Relaxed structures: amorphous Fe63B29W8

A learned potential made each cell by melting and quenching, and DFT then relaxed it at 0 K.

A cell of the glass, with its volume free (B28Fe61W8), relaxed in r2SCAN:
97
Lattice="10.0004 0 0 0 10.0004 0 0 0 10.0004" pbc="T T T"
B 2.523 2.012 0.003
Fe 3.535 8.491 0.051
Fe 4.256 0.824 0.191
Fe 5.313 5.65 0.196
Fe 7.834 5.689 0.225
B 6.223 2.107 0.498
Fe 0.16 4.895 0.782
Fe 6.043 8.049 0.764
Fe 8.695 7.965 0.943
Fe 9.469 0.228 1.206
Fe 0.819 2.453 1.196
Fe 1.205 6.976 1.179
Fe 8.339 2.716 1.353
Fe 2.541 4.579 1.438
Fe 6.932 0.363 1.56
Fe 2.331 0.487 1.618
Fe 6.278 3.909 1.663
Fe 3.854 6.844 1.798
B 8.392 4.707 1.894
B 4.281 3.75 2.027
B 2.409 8.396 1.959
Fe 4.855 1.745 2.198
Fe 4.481 9.255 2.197
Fe 6.851 6.283 2.271
B 0.879 1.221 2.818
Fe 9.221 6.362 2.752
B 6.852 2.119 2.951
Fe 0.532 8.866 3.011
Fe 0.272 3.837 3.06
W 2.718 2.828 3.403
W 1.66 6.334 3.392
Fe 7.812 8.585 3.361
Fe 4.052 5.226 3.489
B 3.535 0.669 3.614
W 8.818 1.194 3.626
W 7.853 4.037 3.833
Fe 5.449 7.464 3.827
Fe 5.412 3.346 3.921
B 6.032 5.335 3.876
Fe 3.043 8.653 3.947
Fe 5.892 0.188 3.99
B 9.739 7.254 4.553
Fe 7.539 6.432 4.806
B 3.465 6.77 4.83
B 1.138 3.421 4.89
W 1.312 1.079 4.995
B 7.703 0.053 5.109
B 9.44 2.826 5.114
Fe 9.875 5.158 5.138
Fe 4.262 1.715 5.185
Fe 7.036 2.135 5.261
B 3.976 3.795 5.256
Fe 2.364 5.03 5.396
Fe 9.545 9.113 5.559
Fe 1.612 7.687 5.654
B 2.593 2.904 5.808
Fe 5.177 5.451 5.797
Fe 4.776 7.917 6.077
Fe 3.416 9.785 6.064
Fe 7.213 8.583 6.338
Fe 5.859 0.485 6.46
Fe 7.888 4.12 6.493
Fe 8.898 1.168 6.64
B 3.267 6.425 6.694
B 6.7 6.565 6.803
W 9.009 6.895 6.788
Fe 5.381 3.103 6.876
W 0.705 3.152 7.027
Fe 1.334 0.045 7.333
B 7.195 2.173 7.423
Fe 3.406 4.364 7.445
Fe 1.282 5.836 7.411
B 0.71 8.106 7.549
Fe 3.03 1.901 7.79
Fe 2.789 8.13 7.824
B 7.208 9.843 8.04
B 8.734 2.767 8.07
Fe 4.91 6.621 8.086
B 3.822 0.01 8.202
B 6.849 5.507 8.241
B 5.278 4.595 8.333
Fe 9.156 4.835 8.39
Fe 5.421 8.874 8.445
Fe 9.147 9.233 8.4
Fe 5.707 1.352 8.604
Fe 7.347 7.479 8.697
Fe 0.577 1.366 9.088
Fe 6.915 3.57 9.072
Fe 1.723 3.737 9.238
Fe 0.007 6.895 9.167
B 2.451 0.349 9.252
Fe 8.021 1.326 9.381
W 2.684 6.063 9.409
B 9.542 3.162 9.564
Fe 4.375 3.323 9.848
Fe 1.094 8.917 9.85
B 7.475 9.319 9.751

A cell of the glass, with its volume free (B30Fe65W8), relaxed in r2SCAN:
103
Lattice="10.1669 0 0 0 10.1669 0 0 0 10.1669" pbc="T T T"
B 5.718 1.373 0.039
B 8.573 1.866 0.088
B 4.979 2.925 0.07
W 8.57 7.896 0.131
Fe 3.618 8.349 0.152
Fe 1.302 8.567 0.302
Fe 6.859 5.915 0.497
Fe 9.892 0.407 0.641
B 0.947 3.868 0.64
Fe 3.179 3.979 0.744
Fe 9.543 5.332 0.724
Fe 1.999 6.182 0.882
Fe 4.531 6.337 1.112
Fe 5.595 9.752 1.2
B 0.118 7.068 1.334
Fe 1.814 2.088 1.525
Fe 7.198 1.807 1.63
B 6.613 7.865 1.601
Fe 2.755 10.003 1.726
Fe 9.511 2.76 1.805
Fe 4.506 1.74 1.898
Fe 5.396 4.14 1.959
Fe 7.802 4.44 2.148
B 2.427 7.881 2.084
Fe 8.072 9.556 2.06
Fe 0.283 8.776 2.288
Fe 1.255 4.365 2.557
Fe 4.454 8.215 2.648
Fe 8.487 7.063 2.735
B 6.258 0.615 2.991
Fe 6.163 6.333 2.977
B 9.506 5.316 3.07
Fe 3.384 5.788 3.176
Fe 0.456 0.683 3.305
B 2.583 1.182 3.268
B 7.927 2.897 3.448
Fe 0.953 6.653 3.401
B 1.219 2.613 3.661
Fe 8.213 0.967 3.795
Fe 5.986 2.577 3.818
W 3.465 3.241 3.766
Fe 6.488 8.828 3.768
Fe 4.412 0.377 3.907
B 5.215 4.689 3.949
W 2.216 8.88 4.117
Fe 9.566 3.665 4.202
Fe 7.301 4.803 4.392
Fe 9.494 8.724 4.376
B 4.374 8.631 4.711
B 6.393 0.695 4.826
B 2.6 6.622 4.907
Fe 4.894 6.629 4.935
Fe 1.549 4.623 4.977
Fe 2.188 1.534 5.24
Fe 9.571 5.992 5.226
Fe 9.921 1.76 5.386
W 7.477 7.317 5.507
Fe 8.167 9.986 5.915
Fe 4.853 1.831 6.026
W 7.483 2.504 5.963
Fe 5.242 4.255 6.012
B 3.273 3.315 6.087
Fe 1.098 7.426 6.121
Fe 5.775 9.238 6.106
Fe 3.508 9.986 6.146
Fe 0.738 9.954 6.175
B 9.309 8.195 6.439
Fe 3.487 7.744 6.504
Fe 3.134 5.408 6.672
Fe 7.686 5.184 6.751
B 0.918 5.396 6.82
Fe 9.801 3.786 6.925
B 0.865 2.076 7.111
B 1.835 3.627 7.096
Fe 5.665 6.97 7.315
B 6.882 0.542 7.396
Fe 2.902 1.599 7.535
Fe 9.49 6.434 7.883
Fe 7.632 8.676 7.865
W 8.98 1.404 8.028
B 7.802 3.498 7.998
B 0.99 0.702 8.191
Fe 5.872 2.219 8.208
Fe 6.055 4.845 8.335
Fe 2.593 9.512 8.347
Fe 3.761 3.639 8.384
Fe 1.997 7.273 8.415
B 4.153 8.059 8.386
W 10.103 8.957 8.399
Fe 5.111 10.015 8.458
B 7.381 6.628 8.59
W 1.438 4.937 8.913
B 8.105 5.068 8.98
Fe 3.928 6.03 8.968
Fe 1.348 2.424 9.298
Fe 9.432 3.527 9.434
Fe 5.92 7.911 9.624
Fe 7.393 0.186 9.663
B 0.347 6.878 9.7
Fe 3.609 1.339 9.865
B 1.666 0.407 9.962
Fe 7.074 3.373 10.06
B 5.077 4.643 10.12

A cell of the glass, with its volume free (B28Fe61W8), relaxed in r2SCAN:
97
Lattice="9.9858 0 0 0 9.9858 0 0 0 9.9858" pbc="T T T"
Fe 4.291 1.857 0.01
B 9.186 1.212 0.067
Fe 9.929 3.459 0.204
Fe 2.477 3.847 0.331
Fe 0.133 8.977 0.263
Fe 8.174 7.209 0.396
Fe 7.445 4.686 0.591
B 2.463 9.308 0.656
Fe 7.185 2.207 0.778
Fe 1.146 6.05 0.753
W 1.53 1.489 0.941
Fe 4.905 3.999 0.874
B 5.834 0.446 1.064
Fe 6.033 8.33 1.063
Fe 3.904 7.353 1.189
B 9.302 5.244 1.359
B 6.269 6.342 1.583
Fe 8.003 9.695 1.633
Fe 3.785 0.267 1.933
B 8.577 3.76 2.037
Fe 9.261 1.752 2.088
B 3.185 2.755 2.124
Fe 3.139 5.22 2.221
Fe 9.701 7.303 2.3
Fe 1.996 8.188 2.293
Fe 5.723 1.879 2.646
W 0.864 3.819 2.696
Fe 6.453 4.61 2.718
B 4.534 3.647 2.882
Fe 7.477 7.251 2.917
B 1.351 6.089 3.058
Fe 5.827 9.513 3.133
Fe 0.278 9.603 3.078
B 3.829 8.597 3.197
Fe 1.763 1.517 3.379
Fe 5.283 7.035 3.414
Fe 8.965 5.308 3.595
Fe 8.186 0.388 3.924
B 4.639 5.148 3.868
Fe 7.809 2.987 3.966
B 8.859 8.32 3.979
B 9.813 2.126 4.051
Fe 3.089 6.805 4.104
Fe 3.912 1.301 4.312
Fe 3.049 3.821 4.294
Fe 0.733 7.427 4.582
Fe 5.467 3.392 4.713
Fe 2.127 9.378 4.782
B 0.464 0.757 4.915
B 9.737 3.673 4.89
Fe 6.604 5.519 4.972
Fe 4.428 9.004 5.092
Fe 1.264 5.169 5.231
W 6.891 8.337 5.269
W 6.246 1.046 5.411
Fe 1.45 2.648 5.468
Fe 8.617 6.685 5.468
B 8.435 4.49 5.63
Fe 9.413 9.2 5.774
Fe 4.216 5.283 5.973
W 8.787 1.794 6.116
B 4.78 7.356 6.13
Fe 3.975 2.587 6.441
Fe 2.544 6.987 6.448
B 4.406 0.571 6.494
B 2.478 4.106 6.707
Fe 6.722 3.577 6.76
Fe 1.288 0.804 6.859
Fe 0.212 6.311 7.044
B 7.583 9.915 6.956
B 8.176 5.383 7.141
Fe 3.233 9.06 7.21
W 0.082 3.783 7.288
Fe 6.254 6.339 7.256
Fe 5.68 9.024 7.364
Fe 0.876 8.479 7.47
W 8.251 7.871 7.823
B 3.661 1.049 7.994
Fe 5.809 1.569 8.012
Fe 9.28 0.281 8.187
Fe 2.251 2.666 8.308
W 4.373 4.257 8.284
Fe 4.202 6.997 8.28
Fe 1.904 5.344 8.442
B 7.111 4.84 8.487
Fe 8.145 2.624 8.649
B 0.383 1.906 8.785
Fe 2.039 0.247 8.93
B 6.248 7.871 8.989
Fe 9.152 5.397 9.064
B 0.156 7.176 9.065
B 6.218 3.428 9.23
Fe 2.24 7.737 9.337
Fe 7.216 9.9 9.34
Fe 4.468 9.407 9.504
Fe 5.734 6.01 9.71
B 3.489 5.684 9.95

A cell of the glass, with its volume free (B30Fe65W8), relaxed in r2SCAN:
103
Lattice="10.1646 0 0 0 10.1646 0 0 0 10.1646" pbc="T T T"
B 3.309 9.817 0.008
B 2.623 8.141 0.071
Fe 9.36 8.063 0.149
B 5.734 2.063 0.209
Fe 6.604 3.983 0.159
W 4.826 7.949 0.301
B 9.66 2.544 0.48
Fe 2.616 5.982 0.485
B 4.582 3.736 0.613
Fe 8.357 5.702 0.691
B 0.361 6.212 0.664
Fe 1.501 2.485 0.837
B 1.979 0.484 1.022
Fe 3.884 1.578 0.961
B 8.075 9.796 1.032
Fe 9.961 0.563 1.1
Fe 7.624 1.844 1.085
B 8.532 3.715 1.076
Fe 5.934 0.095 1.341
W 5.453 5.734 1.592
W 7.25 7.829 1.715
Fe 1.144 7.999 1.663
Fe 0.215 4.311 1.852
Fe 3.255 9.311 1.975
Fe 3.046 4.159 2.078
B 9.322 8.971 2.075
B 1.48 5.894 2.218
Fe 5.533 2.904 2.258
B 2.612 1.095 2.53
Fe 9.602 6.527 2.602
Fe 3.363 6.751 2.693
B 4.408 0.577 2.812
Fe 9.34 2.327 2.798
Fe 7.57 4.337 2.85
Fe 0.912 10.099 3.049
Fe 7.989 0.232 3.184
B 7.198 2.231 3.2
W 5.301 8.543 3.313
Fe 3.743 2.382 3.593
Fe 1.383 2.608 3.627
B 1.508 4.714 3.551
B 2.375 8.425 3.56
Fe 7.512 6.716 3.909
Fe 9.495 8.363 4.019
Fe 5.369 5.74 4.066
Fe 5.836 0.985 4.186
Fe 1.404 6.689 4.228
Fe 9.532 4.579 4.333
Fe 3.154 0.011 4.485
Fe 5.816 3.484 4.765
B 1.153 0.803 4.883
W 3.389 4.56 4.921
Fe 3.763 7.519 5.038
Fe 7.452 8.856 5.036
Fe 8.021 2.651 5.052
Fe 9.337 0.37 5.323
B 2.493 1.837 5.343
Fe 1.235 8.802 5.31
B 5.862 7.401 5.353
B 7.25 0.689 5.624
B 4.171 2.382 5.563
Fe 7.381 5.151 5.598
Fe 1.199 4.827 5.793
Fe 0.343 2.521 5.89
Fe 9.594 6.716 5.933
Fe 5.302 9.474 5.931
B 3.062 8.992 6.342
Fe 5.056 5.733 6.611
B 4.621 3.67 6.705
Fe 5.905 1.845 6.765
Fe 2.359 6.881 6.758
Fe 1.431 0.467 6.908
Fe 3.785 0.8 6.912
Fe 7.349 7.282 6.888
Fe 2.636 2.926 7.017
Fe 9.145 4.309 7.017
Fe 8.341 1.803 7.244
B 1.435 8.614 7.371
W 9.421 8.867 7.438
Fe 7.192 9.874 7.415
B 0.921 3.837 7.612
Fe 6.567 4.054 7.642
B 0.638 5.619 7.6
Fe 5.157 7.856 7.701
Fe 2.623 5.024 8.173
Fe 3.193 8.953 8.344
Fe 0.256 2.052 8.567
Fe 9.053 6.348 8.557
Fe 4.547 2.93 8.746
B 6.723 2.16 8.834
B 3.368 6.98 8.874
W 5.258 0.291 8.974
Fe 2.701 1.321 9.032
B 1.926 3.213 8.951
Fe 1.177 7.15 8.979
Fe 8.439 3.381 9.143
Fe 6.748 6.226 9.078
Fe 8.539 0.532 9.329
Fe 4.647 5.364 9.264
Fe 7.194 8.627 9.4
W 1.003 9.682 9.383
Fe 0.379 4.536 9.556
B 3.001 3.854 10.099
